Relaxed surfaces of YSF (P213)

Miller indices refer to the conventional cell with roughly a = 6.1 Å. A slab's termination, or an adsorbate's site, needn't be the most stable one. Unless it was free, the lattice is the bulk crystal's, which may come from another functional.

A (110) slab (12 F, 12 S and 12 Y atoms), relaxed in r2SCAN+rVV10:
36
Lattice="6.0698 0 0 0 8.584 0 0 0 27.1887" pbc="T T F"
S 5.054 6.554 7.705
S 4.257 2.613 8.169
F 2.003 5.498 8.239
Y 5.687 0.411 8.487
F 1.16 2.141 8.68
Y 0.241 4.347 8.737
Y 3.298 6.352 9.798
F 4.014 8.551 9.781
Y 2.754 1.796 10.33
F 4.987 4.943 10.395
S 1.173 8.061 10.383
S 1.866 4.276 10.988
S 4.956 2.148 11.946
F 2.011 1.45 12.514
S 4.138 6.986 12.483
Y 5.739 4.727 12.571
Y 0.286 0.015 12.967
F 1.006 6.462 13.199
F 4.041 4.268 13.99
Y 3.32 2.131 14.222
Y 2.704 6.003 14.617
F 5.046 0.696 14.675
S 1.103 3.744 14.706
S 1.921 8.583 15.243
S 4.9 6.455 16.201
S 4.208 2.669 16.805
F 1.953 5.787 16.794
Y 5.789 0.35 16.858
F 0.979 2.179 17.408
Y 0.263 4.378 17.391
F 4.195 0.005 18.509
Y 3.276 6.383 18.452
Y 2.652 1.735 18.702
F 5.038 5.232 18.95
S 1.222 8.117 19.019
S 2.019 4.176 19.484

A (111) slab (12 F, 12 S and 12 Y atoms), relaxed in r2SCAN+rVV10 with the first 12 atoms held:
36
Lattice="8.584 0 0 4.292 7.434 0 0 0 24.5854" pbc="T T F"
S 9.163 2.144 11.154
S 5.859 5.861 11.154
S 10.73 6.864 11.154
S 4.292 2.478 12.1
Y 6.873 3.466 12.089
Y 10.73 4.219 12.089
Y 8.149 7.183 12.089
F 8.584 4.956 12.279
Y 0 0 12.8
F 2.146 0.425 13.431
F 7.143 1.646 13.431
F 3.587 5.363 13.431
S 6.075 0.998 7.589
S 2.119 1.674 7.589
S 4.683 4.762 7.589
S 8.584 4.956 8.506
Y 8.248 2.242 8.559
Y 11.102 6.022 8.559
Y 6.402 6.604 8.559
F 0 0 8.993
Y 4.292 2.478 8.956
F 3.602 0.404 10.006
F 6.433 2.917 10.006
F 2.841 4.113 10.006
S 10.103 3.269 14.76
S 6.363 4.484 14.76
S 9.286 7.115 14.76
Y 2.652 0.839 15.507
Y 6.531 1.877 15.507
Y 3.693 4.718 15.507
S 0 0 15.739
F 4.292 2.478 16.171
Y 8.584 4.956 16.302
F 7.663 3.049 17.054
F 10.696 5.112 17.054
F 7.393 6.707 17.054

A (221) slab (24 F, 24 S and 24 Y atoms), relaxed in r2SCAN+rVV10 with the first 28 atoms held:
72
Lattice="8.584 0 0 4.292 12.876 0 0 0 28.0155" pbc="T T F"
S 6.438 2.01 11.697
S 4.292 5.2 11.777
S 1.567 1.044 11.97
F 3.587 8.339 12.272
Y 3.857 2.571 12.509
S 9.163 10.344 12.981
Y 8.584 3.006 13.125
F 4.292 0.48 13.298
F 7.143 4.762 13.284
Y 10.73 12.596 13.316
Y 6.873 11.871 13.521
F 2.146 3.587 13.616
S 6.438 7.733 13.72
S 4.292 10.923 13.801
S 10.151 6.767 13.993
F 7.879 1.185 14.296
Y 3.857 8.294 14.533
S 4.871 3.19 15.005
Y 8.584 8.729 15.148
Y 6.438 5.442 15.339
F 4.292 6.203 15.322
F 7.143 10.485 15.307
Y 2.581 4.717 15.544
F 10.73 9.31 15.64
S 2.146 0.579 15.743
S 8.584 3.77 15.824
S 10.151 12.49 16.016
F 7.879 6.908 16.319
S 2.031 3.189 7.75
S 5.986 2.501 7.887
Y 8.176 3.737 8.681
S 4.625 11.843 8.781
Y 4.205 4.226 9.102
F 3.012 6.031 9.188
Y 2.062 0.933 9.287
F 6.431 5.13 9.388
Y 6.713 0.379 9.451
F 8.523 1.817 9.536
S 8.518 12.254 9.535
S 10.682 9.153 9.639
S 6.023 8.297 9.881
F 3.614 2.494 10.298
Y 8.218 9.753 10.483
Y 4.294 10.147 10.845
S 9.12 4.676 10.988
Y 10.819 6.923 11.067
F 8.643 7.62 11.321
F 11.397 11.923 11.31
Y 6.825 6.24 11.38
F 6.435 10.809 11.617
Y 8.204 1.174 16.526
S 4.938 8.952 17.065
Y 4.282 1.528 17.24
Y 6.503 11.254 17.253
F 2.923 3.372 17.371
Y 11.217 10.39 17.461
F 6.466 2.141 17.608
F 4.307 11.973 17.677
S 10.561 6.327 17.882
S 8.598 9.56 17.927
S 5.687 5.442 17.972
F 7.731 12.653 18.337
Y 7.875 7.018 18.527
S 9.159 2.169 19.19
Y 4.156 7.404 19.175
Y 6.897 3.486 19.292
Y 2.475 4.072 19.385
F 11.607 9.285 19.376
S 4.532 2.505 19.928
F 8.151 5.273 19.885
F 6.245 7.754 19.86
F 3.429 5.789 20.5

A (201) slab (16 F, 16 S and 16 Y atoms), relaxed in r2SCAN+rVV10 with the first 20 atoms held:
48
Lattice="6.0698 0 0 0 13.5725 0 0 0 25.712" pbc="T T F"
F 4.054 7.242 10.83
Y 2.727 9.088 10.958
Y 0.308 2.852 11.233
S 4.143 1.228 11.316
S 1.108 6.915 11.682
Y 3.343 5.291 11.765
Y 5.762 12.628 12.04
F 1.019 0.902 12.168
S 4.962 9.996 12.306
F 5.051 4.062 12.633
F 2.016 9.51 13.079
S 1.927 3.576 13.406
F 4.054 12.671 13.544
Y 2.727 0.944 13.672
Y 0.308 8.281 13.947
S 4.143 6.657 14.03
S 1.108 12.344 14.396
Y 3.343 10.72 14.479
Y 5.762 4.485 14.754
F 1.019 6.331 14.882
S 1.587 5.925 7.74
F 3.708 1.738 7.822
F 1.85 12.192 7.764
Y 2.609 3.656 8.386
S 4.368 9.313 8.578
Y 0.37 10.921 8.771
Y 3.071 0.053 9.041
S 0.943 1.585 8.974
Y 5.853 7.066 9.269
F 1.239 8.98 9.302
S 4.845 4.526 9.61
F 5.045 12.386 9.607
F 1.95 4.115 10.438
S 1.931 11.724 10.794
S 4.966 1.849 14.918
F 4.985 9.457 15.274
F 2.011 1.187 16.105
S 1.81 9.046 16.102
F 4.274 4.593 16.41
Y 2.818 6.507 16.443
S 3.978 11.988 16.738
Y 0.036 13.52 16.671
Y 3.405 2.652 16.942
S 1.333 4.26 17.134
Y 5.644 9.917 17.326
F 4.885 1.381 17.948
F 0.673 11.835 17.89
S 4.622 7.648 17.972
